Relaxed point defects in TeZr8Ba9O27 (Cm)

Each is one defect in a periodic cell, named by the atoms that it adds and removes. Nearby atoms may have rearranged, and its site needn't be the most stable one. Unless it was free, the lattice is the bulk crystal's, which may come from another functional.

One interstitial Zr atom (Ba18O54Te2Zr17, charge +3, atomic moments summing to 0.8 μB), loosely relaxed in r2SCAN:
91
Lattice="-0.0285 0 8.4712 8.9294 -8.9343 -0.0223 8.9294 8.9343 -0.0223" pbc="T T T"
Zr 8.937 -3.067 -0.019
O 4.447 -1.485 0.008
O 7.511 -1.538 0.049
O 13.457 -1.447 0.001
Zr 11.864 -0.052 -0.021
Zr 6.016 -0.033 0.035
O 10.365 1.408 -0.022
O 13.243 1.498 0.01
O 16.157 1.542 0.018
Zr 8.948 2.931 -0.014
O 7.445 4.453 -0.002
O 10.398 4.45 0.022
Zr 11.868 5.931 0.011
Zr 5.982 5.969 -0.004
O 7.306 -4.454 0.107
O 13.408 -4.35 0.137
Zr 3.157 3.001 0.093
Zr 14.66 2.961 0.087
O 13.28 4.503 0.128
O 4.608 1.537 0.198
O 0.103 -0.073 1.773
Ba 8.793 -6.012 2.112
O 11.664 -5.856 2.052
O 9.123 -3.248 2.111
Ba 5.925 -2.978 2.117
Ba 11.949 -2.869 2.089
O 2.804 -2.797 2.128
O 6.053 -0.105 2.109
Ba 8.943 -0.068 2.115
O 11.834 -0.077 2.104
Ba 3.04 -0.027 2.111
Ba 14.825 0.021 2.082
O 8.918 2.936 2.107
Ba 11.786 2.923 2.121
Ba 6.146 2.99 2.082
O 14.685 2.961 2.115
Ba 8.929 5.887 2.086
O 6.161 6.154 2.122
O 13.42 -4.292 4.007
O 4.703 1.6 3.991
Zr 3.26 3.017 4.053
O 13.287 4.538 4.091
O 7.315 -4.472 4.17
O 10.463 -1.668 4.25
O 7.49 -1.548 4.158
O 4.413 -1.447 4.221
O 13.476 -1.411 4.192
Zr 6.007 -0.032 4.195
Zr 11.858 -0.049 4.231
O 10.363 1.418 4.233
O 13.225 1.52 4.215
O 16.125 1.528 4.196
Zr 8.931 2.933 4.23
Zr 14.675 2.972 4.155
O 7.449 4.481 4.223
O 10.391 4.458 4.19
Zr 11.851 5.946 4.2
Zr 5.992 6.001 4.238
Te 8.919 8.921 4.225
Zr 8.9 -3.069 4.251
O 7.489 1.438 4.26
O 1.991 1.352 4.37
O 10.274 7.445 4.436
O 16.46 -1.366 4.52
O 10.317 -4.801 4.667
O 9.061 -8.257 5.982
Zr 10.499 -6.508 6.047
O 8.709 -3.001 6.342
Ba 11.916 -2.995 6.337
Ba 8.91 -0.083 6.349
O 11.873 -0.077 6.34
O 5.939 -0.049 6.345
Ba 14.758 0.026 6.334
Ba 11.803 2.944 6.337
O 3.479 3 6.326
O 8.936 2.996 6.343
Ba 8.915 5.817 6.337
O 11.911 5.915 6.339
Ba 7.987 -5.694 6.45
Ba 5.843 -2.909 6.358
Ba 3.174 -0.277 6.376
Ba 6.098 2.936 6.351
O 14.511 3.093 6.354
O 5.902 5.919 6.352
O 10.318 -4.727 7.96
O 1.839 1.5 7.996
O 10.305 7.41 8.281
O 7.493 7.457 8.316
O 10.434 -1.65 8.439
O 7.441 1.456 8.436
Te 8.892 8.837 8.351

One interstitial Te atom (Ba18O54Te3Zr16, charge +6), loosely relaxed in r2SCAN:
91
Lattice="-0.0285 0 8.4712 8.9294 -8.9343 -0.0223 8.9294 8.9343 -0.0223" pbc="T T T"
Zr 5.938 -5.789 0.005
O 4.501 -1.518 -0.006
O 7.482 -1.489 -0.017
Zr 5.981 0 -0.011
Zr 11.758 0.001 -0.028
O 4.499 1.516 -0.006
O 7.483 1.488 -0.016
Zr 5.936 5.782 0.007
O 1.542 -1.419 0.067
O 13.61 -1.276 0.092
O 13.614 1.271 0.075
O 1.536 1.421 0.061
Te 0.302 -0.001 0.162
O 16.124 -1.38 0.516
O 16.129 1.373 0.497
Ba 8.942 -5.863 2.127
O 5.807 -5.77 2.132
O 3.009 -3.01 2.115
O 8.911 -3.005 2.098
Ba 11.824 -3.008 2.133
Ba 5.968 -2.876 2.119
O 0.363 0.007 2.102
Ba 3.17 0 2.139
O 5.977 -0.002 2.109
Ba 8.849 -0.001 2.12
O 11.821 0.006 2.089
Ba 5.965 2.875 2.118
O 3.007 3.01 2.115
O 8.907 3.007 2.099
Ba 11.817 3.01 2.134
O 5.81 5.749 2.132
Ba 8.943 5.862 2.125
Ba 14.535 0.026 2.405
O 7.648 -7.552 3.89
O 7.642 7.56 3.882
O 13.301 -1.568 4.117
O 1.43 -1.377 4.148
Te 0.084 0.001 4.115
O 13.293 1.578 4.129
Zr 5.855 -5.793 4.206
O 10.393 -4.503 4.219
Zr 8.886 -2.985 4.226
Zr 2.959 -2.949 4.235
O 4.43 -1.469 4.227
O 7.401 -1.514 4.227
O 10.351 -1.493 4.236
Zr 5.955 0 4.233
Zr 11.717 0.001 4.234
O 1.437 1.372 4.153
O 4.434 1.473 4.227
O 7.4 1.516 4.226
O 10.349 1.492 4.242
Zr 2.961 2.952 4.236
Zr 8.886 2.986 4.227
O 10.396 4.5 4.219
Zr 5.854 5.799 4.2
O 7.428 -4.51 4.26
O 7.43 4.516 4.267
O 4.45 -4.4 4.388
O 4.448 4.406 4.393
Ba 14.899 0.004 5.332
O 17.77 -0.005 5.958
Ba 8.918 -5.925 6.269
O 8.906 -2.991 6.339
Ba 11.832 -2.976 6.28
O 2.868 -2.869 6.346
Ba 5.954 -2.866 6.339
O 14.977 -2.727 6.346
Ba 3.067 0.001 6.315
O 5.948 0 6.344
Ba 8.826 -0.001 6.327
O 11.941 -0.007 6.338
O 14.979 2.741 6.341
O 2.869 2.87 6.346
Ba 5.949 2.869 6.34
O 8.901 2.992 6.339
Ba 11.826 2.975 6.28
Ba 8.92 5.922 6.272
Te 15.055 -0.011 8.091
O 13.289 -4.395 8.303
O 13.293 4.396 8.306
O 7.434 -4.521 8.434
O 10.354 -4.536 8.438
Zr 8.914 -2.987 8.443
O 10.48 -1.561 8.433
O 10.483 1.565 8.428
Zr 8.914 2.987 8.442
O 7.435 4.519 8.429
O 10.355 4.535 8.438
Zr 2.981 -3.012 8.455
Zr 2.982 3.011 8.455

One interstitial Te atom (Ba18O54Te3Zr16, charge +4), loosely relaxed in r2SCAN:
91
Lattice="-0.0285 0 8.4712 8.9294 -8.9343 -0.0223 8.9294 8.9343 -0.0223" pbc="T T T"
Zr 8.966 -2.9 0.003
O 10.431 -1.445 0.003
Zr 6.022 0.04 0.007
O 7.478 1.505 0.006
Zr 14.858 2.982 -0.022
Zr 11.908 5.933 -0.02
Zr 12.005 -5.851 0.09
O 7.448 -1.477 0.052
Te 17.673 -0.183 0.213
O 16.266 1.33 0.205
O 10.246 7.346 0.222
O 10.543 -7.31 0.33
O 16.348 -1.499 0.315
Ba 11.878 2.957 2.043
Ba 8.9 -5.868 2.075
Ba 5.968 -2.954 2.061
O 8.975 -2.972 2.08
Ba 11.892 -2.883 2.101
Ba 3.06 -0.023 2.082
O 11.92 0.038 2.082
Ba 14.702 0.013 2.106
O 0.087 0.094 2.136
O 5.951 0.055 2.084
Ba 8.984 0.064 2.052
Ba 6.038 2.975 2.113
O 8.957 3 2.089
O 14.818 3.013 2.076
O 5.785 5.796 2.112
Ba 8.93 5.781 2.118
O 11.929 5.899 2.08
O 12.005 -5.843 2.167
O 7.477 7.49 3.814
O 16.427 1.331 4.025
O 10.252 7.517 4.04
O 7.356 -4.401 4.118
Zr 8.945 -2.874 4.133
O 4.515 -1.562 4.119
O 10.443 -1.48 4.149
O 7.474 -1.441 4.109
Zr 6.043 0.028 4.136
Zr 14.802 3.007 4.144
Zr 11.917 5.892 4.146
Te 8.828 8.843 4.108
O 10.38 -4.496 4.236
O 13.397 -1.495 4.209
Zr 11.893 0.029 4.21
O 4.421 1.466 4.249
O 7.435 1.528 4.158
O 10.428 1.514 4.203
O 13.42 1.476 4.21
Zr 8.943 2.979 4.216
O 13.327 4.418 4.234
O 7.42 4.484 4.225
O 10.391 4.507 4.217
Zr 5.917 5.935 4.228
O 1.284 1.287 4.29
Zr 3.001 3.018 4.254
O 13.348 -4.494 4.465
O 8.56 8.571 5.947
Ba 8.547 -5.335 6.198
Ba 3.579 -0.366 6.185
O 5.979 -5.974 6.312
O 2.933 -2.928 6.315
Ba 11.849 -2.882 6.328
O 8.895 -2.792 6.312
O 15.033 -2.802 6.31
O 6.112 -0.01 6.316
Ba 8.932 0.023 6.339
O 11.886 -0.007 6.312
Ba 14.783 0.034 6.311
Ba 6.023 2.949 6.341
O 8.898 2.978 6.318
Ba 11.882 2.977 6.336
Ba 8.939 5.874 6.32
O 11.595 -6.239 6.389
Ba 5.958 -2.946 6.352
Te 10.122 -7.716 6.819
O 13.394 -4.435 8.197
O 4.446 -4.451 8.414
O 7.423 -4.46 8.448
O 10.459 -4.389 8.423
O 13.396 -1.468 8.424
Zr 11.882 0.029 8.424
O 10.402 1.506 8.435
O 13.345 1.537 8.397
O 4.507 1.565 8.438
Zr 8.927 2.985 8.431
O 7.431 4.499 8.439
O 10.432 4.452 8.401
Zr 5.883 5.916 8.445
O 4.433 -1.472 8.452

One interstitial Te atom (Ba18O54Te3Zr16, charge +5, atomic moments summing to 0.9 μB), loosely relaxed in r2SCAN:
91
Lattice="-0.0285 0 8.4712 8.9294 -8.9343 -0.0223 8.9294 8.9343 -0.0223" pbc="T T T"
Zr 5.938 -5.786 0.011
O 4.515 -1.52 -0.004
Zr 5.988 -0.001 -0.014
O 4.511 1.518 -0.004
Zr 5.937 5.779 0.012
O 13.638 -1.267 0.084
Te 0.331 -0.002 0.081
O 13.644 1.258 0.063
O 16.134 -1.403 0.573
O 16.139 1.393 0.552
O 0.474 0.007 1.964
Ba 8.946 -5.897 2.141
O 5.772 -5.738 2.123
O 2.979 -2.978 2.105
O 8.916 -2.998 2.095
Ba 11.836 -3.018 2.133
Ba 5.965 -2.887 2.128
Ba 3.175 -0.001 2.138
O 5.997 -0.003 2.104
Ba 8.859 -0.001 2.105
O 11.832 0.008 2.082
Ba 5.967 2.884 2.13
O 2.981 2.978 2.105
O 8.914 3.003 2.095
Ba 11.833 3.022 2.138
O 5.774 5.71 2.124
Ba 8.944 5.898 2.143
Ba 14.546 0.03 2.441
O 7.444 -7.384 3.986
O 7.436 7.392 3.979
O 13.266 -1.576 4.121
O 13.26 1.584 4.134
Zr 5.9 -5.826 4.195
O 10.388 -4.497 4.212
Zr 2.975 -2.963 4.238
Zr 8.89 -2.984 4.221
O 4.437 -1.467 4.216
O 7.411 -1.501 4.228
O 10.338 -1.482 4.23
O 1.434 -1.418 4.247
Te 0.071 0.002 4.176
Zr 5.962 -0.001 4.226
Zr 11.71 0.001 4.22
O 1.437 1.416 4.249
O 4.44 1.47 4.215
O 7.41 1.502 4.226
O 10.335 1.483 4.236
Zr 2.978 2.966 4.238
Zr 8.887 2.985 4.222
O 10.39 4.495 4.214
Zr 5.901 5.835 4.186
O 7.402 -4.454 4.251
O 7.404 4.46 4.263
O 4.439 -4.407 4.367
O 4.437 4.415 4.373
Ba 14.827 0.003 5.389
O 17.701 -0.001 6.016
Ba 8.917 -5.917 6.263
O 8.915 -2.993 6.337
Ba 11.854 -2.986 6.271
O 2.916 -2.913 6.342
Ba 5.95 -2.893 6.322
Ba 3.089 0.001 6.295
O 5.951 0.001 6.34
Ba 8.839 0 6.332
O 11.936 -0.007 6.328
O 2.916 2.909 6.341
Ba 5.95 2.895 6.318
O 8.913 2.993 6.338
Ba 11.852 2.987 6.269
Ba 8.913 5.917 6.263
O 14.945 -2.774 6.372
O 14.949 2.793 6.365
Te 15.127 -0.015 8.129
O 13.286 -4.396 8.318
O 13.288 4.393 8.324
O 7.44 -4.514 8.447
O 10.353 -4.539 8.441
Zr 2.984 -3.012 8.447
Zr 8.927 -2.991 8.443
O 10.498 -1.561 8.431
O 7.466 -1.487 8.446
O 1.538 -1.426 8.384
Zr 11.752 0 8.435
O 1.525 1.43 8.376
O 7.466 1.485 8.448
O 10.503 1.567 8.426
Zr 2.983 3.01 8.445
Zr 8.926 2.989 8.442
O 7.442 4.512 8.439
O 10.353 4.54 8.44

One interstitial Te atom (Ba18O54Te3Zr16, charge +3, atomic moments summing to 0.9 μB), loosely relaxed in r2SCAN:
91
Lattice="-0.0285 0 8.4712 8.9294 -8.9343 -0.0223 8.9294 8.9343 -0.0223" pbc="T T T"
O 4.466 -4.459 -0.005
O 7.437 -4.45 -0.001
O 10.492 -4.381 -0.015
Zr 8.962 -2.91 0.008
O 4.47 -1.486 0.001
O 7.452 -1.473 0.043
O 10.424 -1.453 0.004
Zr 6.014 0.035 0.01
O 7.471 1.499 0.009
O 4.543 1.569 0.001
Zr 14.841 2.975 -0.019
Zr 11.902 5.914 -0.017
Zr 12.04 -5.814 0.131
O 16.254 1.375 0.077
O 10.282 7.332 0.095
Te 8.787 8.787 0.107
O 16.383 -1.467 0.195
O 10.585 -7.261 0.315
O 0.047 0.052 2.004
Ba 8.891 -5.915 2.082
Ba 5.956 -2.964 2.069
O 8.96 -2.976 2.082
Ba 11.9 -2.881 2.113
Ba 3.012 -0.03 2.088
O 5.947 0.04 2.086
O 11.927 0.027 2.079
Ba 14.755 0.013 2.09
Ba 8.976 0.052 2.062
Ba 11.868 2.946 2.058
Ba 6.04 2.981 2.124
O 8.947 3.005 2.085
O 14.826 2.979 2.07
O 5.808 5.817 2.095
Ba 8.931 5.831 2.101
O 11.889 5.911 2.073
O 12.045 -5.801 2.185
O 7.437 7.448 3.87
O 7.341 -4.385 4.116
Zr 8.938 -2.891 4.137
O 4.528 -1.574 4.111
O 10.433 -1.486 4.145
O 7.481 -1.434 4.131
Zr 6.028 0.023 4.14
O 16.35 1.43 4.134
Zr 14.802 2.983 4.138
Zr 11.901 5.883 4.139
O 10.329 7.445 4.136
O 10.38 -4.478 4.237
O 13.389 -1.494 4.2
Zr 11.887 0.018 4.208
O 4.444 1.472 4.248
O 7.432 1.517 4.151
O 10.412 1.497 4.205
O 13.39 1.475 4.207
Zr 8.933 2.971 4.214
O 13.316 4.405 4.173
O 7.417 4.472 4.216
O 10.385 4.479 4.212
Zr 5.915 5.933 4.231
Te 8.814 8.823 4.162
Zr 2.987 3.005 4.257
O 1.435 1.434 4.398
O 13.358 -4.484 4.468
O 8.552 8.561 6.007
Ba 8.45 -5.365 6.221
Ba 3.539 -0.453 6.206
O 5.892 -5.918 6.316
Ba 5.94 -2.963 6.347
Ba 11.849 -2.921 6.328
O 8.892 -2.823 6.315
O 15.027 -2.809 6.303
O 6.085 -0.017 6.319
Ba 8.92 0.012 6.333
O 11.878 -0.02 6.311
Ba 14.778 0.043 6.301
Ba 5.986 2.943 6.342
O 8.886 2.969 6.317
Ba 11.891 2.985 6.329
Ba 8.949 5.865 6.311
O 11.914 5.924 6.296
O 11.687 -6.141 6.43
Te 1.314 1.333 6.779
O 4.492 4.523 8.226
O 13.4 -1.458 8.43
Zr 11.875 0.021 8.428
O 10.39 1.492 8.432
O 13.327 1.53 8.4
Zr 8.92 2.974 8.434
O 10.424 4.433 8.403
O 7.441 4.504 8.444
Zr 5.913 5.947 8.443

O in place of one Ba atom (Ba17O55Te2Zr16, charge -2), loosely relaxed in r2SCAN:
90
Lattice="-0.0285 0 8.4712 8.9294 -8.9343 -0.0223 8.9294 8.9343 -0.0223" pbc="T T T"
Zr 5.93 -5.927 0.004
O 7.403 -4.418 0.015
O 10.426 -4.39 -0.008
O 13.384 -4.331 0.036
Zr 14.867 -2.968 -0.034
Zr 8.916 -2.948 -0.005
O 4.889 -1.913 0.049
O 13.405 -1.443 -0.031
Zr 11.887 0.008 -0.027
Zr 5.9 0.061 0.026
O 10.391 1.474 -0.014
O 13.393 1.478 -0.008
Zr 3.013 2.976 0.04
Zr 8.922 2.977 -0.007
O 10.469 4.378 -0.013
O 13.325 4.362 -0.012
O 7.458 4.5 0.013
Zr 11.857 5.97 0.028
O 10.13 7.095 0.015
O 3.831 -0.88 0.155
O 17.544 -0.128 1.793
O 5.957 -5.956 2.119
Ba 8.987 -6.007 2.06
O 11.907 -5.785 2.115
O 8.912 -2.957 2.117
Ba 11.89 -2.975 2.085
O 14.953 -2.876 2.073
O 6.057 0.021 2.121
Ba 8.896 0.003 2.098
O 11.888 0.007 2.097
Ba 14.818 0.028 2.068
Ba 5.922 2.991 2.12
O 8.905 2.977 2.111
Ba 11.898 2.993 2.106
O 11.915 5.804 2.125
Ba 8.942 5.945 2.145
Ba 5.979 -3.009 2.214
Te 8.92 -8.927 4.183
Zr 5.942 -5.959 4.234
O 7.47 -4.498 4.22
O 10.463 -4.363 4.229
Zr 8.932 -2.969 4.232
Zr 14.867 -2.959 4.2
Zr 2.972 -2.941 4.225
O 13.389 -1.455 4.209
O 10.379 -1.447 4.234
O 16.374 -1.445 4.231
Zr 5.864 0.009 4.193
Zr 11.867 0.015 4.221
O 16.314 1.444 4.187
O 10.388 1.491 4.211
O 13.364 1.507 4.197
Zr 2.982 2.996 4.214
Zr 8.911 2.972 4.231
O 4.504 4.519 4.167
O 7.452 4.498 4.207
O 4.488 -4.469 4.258
O 4.495 -1.537 4.302
O 7.409 -1.484 4.251
O 7.416 1.487 4.267
O 4.496 1.56 4.324
O 10.434 4.426 4.259
O 10.361 -7.217 4.415
O 10.373 7.312 4.422
O 8.863 -8.89 6.061
O 5.93 -5.953 6.342
O 11.987 -5.796 6.341
Ba 5.953 -2.978 6.286
O 8.888 -2.971 6.341
O 11.888 0.033 6.326
Ba 14.83 0.033 6.304
Ba 2.9 0.075 6.257
Ba 5.911 2.991 6.338
O 8.887 2.992 6.347
Ba 11.878 3.022 6.348
O 5.917 5.935 6.326
Ba 8.913 5.917 6.317
Ba 8.944 -5.936 6.399
O 3.024 -2.982 6.416
Ba 11.878 -2.999 6.36
O 5.866 -0.03 6.385
Ba 8.844 0.002 6.352
O 16.265 -1.405 8.229
O 10.412 -7.237 8.408
O 10.417 -1.492 8.438
O 7.513 -1.379 8.45
O 7.416 1.49 8.45
O 16.306 1.5 8.393
O 4.637 1.746 8.419
Te 8.844 8.841 8.441

O in place of one Ba atom (Ba17O55Te2Zr16, charge -4), loosely relaxed in r2SCAN:
90
Lattice="-0.0285 0 8.4712 8.9294 -8.9343 -0.0223 8.9294 8.9343 -0.0223" pbc="T T T"
O 13.318 -4.53 -0.001
Zr 11.996 0.003 0.015
Zr 14.87 2.954 0.007
Zr 5.932 5.913 0.043
O 7.562 7.045 -0.015
O 0.383 0.087 1.819
Ba 11.824 3.046 1.964
O 11.833 5.994 2.045
O 5.889 -5.851 2.102
Ba 8.84 -5.907 2.113
O 8.934 -2.973 2.066
Ba 11.906 -2.908 2.145
Ba 3.063 -0.023 2.118
O 5.959 -0.02 2.082
O 11.861 0.021 2.084
O 2.885 2.873 2.071
Ba 5.945 2.959 2.127
O 8.916 2.969 2.075
O 5.912 5.758 2.119
Ba 5.96 -3.056 2.169
Ba 9.035 -0.023 2.158
Ba 8.849 6.002 2.164
O 12.644 2.215 4.135
Te 8.857 -8.852 4.158
O 10.398 -4.511 4.168
O 7.424 -4.394 4.206
O 4.543 -4.283 4.201
Zr 8.934 -2.976 4.205
Zr 14.828 -2.967 4.203
O 13.176 -1.774 4.232
O 1.501 -1.472 4.223
O 4.428 -1.451 4.189
O 7.438 -1.472 4.21
O 10.396 -1.517 4.201
Zr 5.96 -0.016 4.211
Zr 12.257 0.164 4.179
O 10.224 1.348 4.223
O 1.493 1.382 4.19
O 4.419 1.436 4.188
O 7.365 1.498 4.205
Zr 14.689 2.661 4.167
Zr 8.934 2.929 4.206
Zr 2.958 2.961 4.201
O 4.445 4.317 4.179
O 7.378 4.357 4.221
O 10.382 4.467 4.183
Zr 11.91 5.927 4.183
O 7.735 -7.108 4.271
O 14.313 0.598 4.292
O 7.457 7.165 4.451
O 8.937 -8.886 6.047
Ba 2.988 -0.019 6.246
Ba 8.848 -5.875 6.307
Ba 5.944 -3.093 6.251
O 8.932 -2.984 6.328
Ba 11.885 -2.919 6.28
O 5.904 -0.016 6.32
Ba 9.059 -0.023 6.256
O 11.97 0.04 6.292
O 2.944 2.954 6.311
Ba 5.919 2.983 6.301
O 8.91 2.977 6.33
O 14.785 2.965 6.282
Ba 8.883 5.918 6.305
O 11.869 5.954 6.305
Ba 11.838 3 6.385
O 5.812 5.796 6.368
Ba 15.011 -0.098 6.576
O 1.485 1.417 8.233
O 1.538 -1.385 8.316
O 7.53 -7.161 8.432
Zr 11.876 -5.953 8.419
O 10.333 -4.522 8.444
O 7.324 -4.354 8.426
Zr 2.957 -2.965 8.434
Zr 8.898 -2.966 8.437
O 13.33 -1.559 8.377
O 7.442 -1.475 8.424
O 10.416 -1.486 8.414
Te 0.096 0.033 8.442
Zr 5.959 -0.03 8.433
O 7.445 1.425 8.429
O 4.44 1.47 8.449
O 10.411 1.488 8.418
O 13.346 1.528 8.379
Zr 8.861 2.955 8.438
O 7.273 4.263 8.44
O 10.291 4.547 8.441
O 13.298 4.481 8.422
O 4.448 -1.508 8.453

O in place of one Zr atom (Ba18O55Te2Zr15, charge -2), loosely relaxed in r2SCAN:
90
Lattice="-0.0285 0 8.4712 8.9294 -8.9343 -0.0223 8.9294 8.9343 -0.0223" pbc="T T T"
O 7.415 -4.517 -0.012
Zr 2.993 -2.968 0.005
Zr 8.918 -2.977 0.004
O 4.447 -1.525 -0.011
O 10.399 -1.437 -0.005
O 13.488 -1.387 -0.001
Zr 5.972 0.01 0.002
Zr 11.911 -0.019 -0.003
O 10.466 1.525 -0.021
O 13.389 1.519 -0.004
Zr 8.973 2.976 0.018
Zr 14.829 3.003 -0.01
O 7.528 4.52 -0.013
O 10.441 4.486 0.022
Zr 5.969 5.959 0.007
O 10.307 -4.34 0.138
O 4.525 1.314 0.145
O 13.379 4.473 0.108
O 13.513 -4.273 0.182
O 8.758 8.744 1.774
Ba 9.154 -5.933 1.935
Ba 5.659 2.95 1.934
Ba 11.859 -3.176 2.007
Ba 2.99 0.194 2.007
O 2.864 -2.86 2.118
Ba 5.971 -2.934 2.134
O 8.775 -2.865 2.129
O 6.087 -0.11 2.133
Ba 8.918 -0.025 2.133
O 11.9 0.036 2.103
Ba 14.837 0.008 2.136
Ba 11.886 2.95 2.138
O 14.938 2.894 2.089
O 8.978 2.968 2.111
Ba 8.935 5.905 2.141
O 6.191 6.17 2.125
O 2.872 2.877 2.275
O 13.372 -4.418 4.022
O 10.377 -4.438 4.095
O 4.451 1.435 4.104
O 13.346 4.472 4.115
Zr 5.939 -5.941 4.226
Zr 11.903 -5.937 4.194
Zr 8.92 -2.986 4.231
Zr 2.981 -2.939 4.248
O 4.484 -1.529 4.238
O 10.366 -1.452 4.209
O 13.434 -1.443 4.175
Zr 11.883 -0.06 4.225
Zr 5.931 0.014 4.231
O 10.425 1.5 4.232
O 13.366 1.507 4.205
Zr 8.912 2.959 4.203
O 7.441 4.461 4.247
O 10.4 4.488 4.192
Zr 5.928 5.939 4.237
O 7.375 -4.434 4.261
O 7.428 -1.484 4.345
Te 0.026 -0.007 4.349
O 1.474 1.387 4.271
O 7.461 1.474 4.271
O 16.312 1.525 4.422
O 10.378 7.45 4.403
O 7.428 7.399 4.518
O 8.98 -8.856 6.319
O 11.209 -5.914 6.289
O 8.935 -3.011 6.342
Ba 5.938 -2.923 6.34
O 5.911 0.049 6.344
Ba 8.923 -0.042 6.339
O 11.904 0.022 6.339
Ba 14.769 -0.017 6.284
O 3.717 2.986 6.297
O 8.966 3.003 6.349
Ba 11.872 2.957 6.307
Ba 8.934 5.876 6.306
O 11.925 5.853 6.35
Ba 8.774 -5.893 6.41
Ba 6.126 2.975 6.406
O 14.753 3.057 6.356
O 5.85 5.866 6.354
Ba 3.033 0.323 6.543
Ba 11.883 -3.314 6.607
O 7.523 7.53 8.119
O 16.355 1.33 8.29
O 10.261 7.493 8.297
O 10.145 -7.66 8.431
O 7.364 -1.534 8.361
O 7.469 1.49 8.447
Te 8.848 8.878 8.373

O in place of one Zr atom (Ba18O55Te2Zr15, charge -4), loosely relaxed in r2SCAN:
90
Lattice="-0.0285 0 8.4712 8.9294 -8.9343 -0.0223 8.9294 8.9343 -0.0223" pbc="T T T"
O 7.441 -4.508 0.019
O 13.369 -4.389 -0.021
Zr 8.936 -2.984 -0.005
Zr 14.874 -2.979 0.013
O 10.479 -1.5 0.015
O 13.425 -1.455 0.013
Zr 11.912 -0.003 0.004
O 10.491 1.52 -0.017
Zr 8.943 2.99 -0.011
Zr 14.884 2.97 0.021
O 7.463 4.521 -0.014
O 7.582 -1.624 0.18
O 16.334 -1.497 0.181
O 4.372 1.657 0.199
O 16.34 1.513 0.273
O 10.412 4.471 0.259
O 0.316 -0.075 1.828
Ba 3.26 -0.001 1.912
Ba 8.648 0.006 1.944
Ba 5.946 -2.71 1.954
Ba 5.958 2.729 1.972
Ba 8.941 -5.925 2.112
O 11.709 -5.797 2.125
O 9.09 -3.159 2.126
Ba 11.876 -3.004 2.116
O 14.82 -3.031 2.119
Ba 14.846 -0.004 2.137
O 11.977 0.055 2.116
Ba 11.868 2.994 2.128
O 14.718 3.023 2.123
Ba 8.94 5.937 2.111
O 3.004 -2.898 2.17
O 8.839 2.913 2.152
O 5.963 0.011 2.308
O 7.479 -1.53 4.025
O 4.401 1.524 4.037
O 16.317 1.521 4.063
O 10.389 4.47 4.094
Te 8.929 -8.91 4.178
Zr 5.921 -5.911 4.232
O 7.442 -4.501 4.238
Zr 8.894 -2.957 4.219
O 10.436 -1.508 4.207
O 13.374 -1.481 4.222
O 16.305 -1.525 4.156
Zr 11.851 -0.005 4.226
Zr 2.986 2.97 4.244
Zr 8.901 2.965 4.233
Zr 5.918 5.911 4.232
O 13.345 -4.433 4.254
Zr 2.974 -2.969 4.254
Zr 5.941 -0.002 4.279
O 10.425 1.51 4.263
O 13.381 1.478 4.299
O 13.351 4.441 4.306
O 7.436 4.481 4.292
O 10.366 -7.385 4.384
O 10.398 -4.461 4.39
O 4.446 -1.514 4.396
O 7.444 1.507 4.41
O 10.41 7.407 4.439
O 17.632 0.065 6.006
Ba 8.926 -5.908 6.335
Ba 11.859 -2.996 6.337
O 8.844 -2.912 6.333
O 6.447 -0.524 6.284
O 11.896 -0.043 6.348
Ba 14.808 -0.004 6.299
O 5.426 0.496 6.301
Ba 11.894 2.949 6.331
O 11.781 5.74 6.345
Ba 8.897 5.943 6.315
O 6.023 -6.035 6.377
O 14.879 -2.904 6.355
O 3.082 2.953 6.351
O 9.07 3.136 6.35
Ba 5.906 -2.982 6.489
Ba 2.958 -0.018 6.461
Ba 8.905 0.029 6.49
Ba 5.956 2.964 6.502
O 10.384 -4.47 8.28
O 10.333 7.376 8.297
O 10.384 -7.418 8.375
Zr 11.891 -5.94 8.44
O 4.312 -1.615 8.401
O 13.401 1.454 8.402
O 7.558 1.609 8.363
O 13.338 4.4 8.424
Zr 11.878 5.929 8.428
Te -0.018 -0.009 8.468
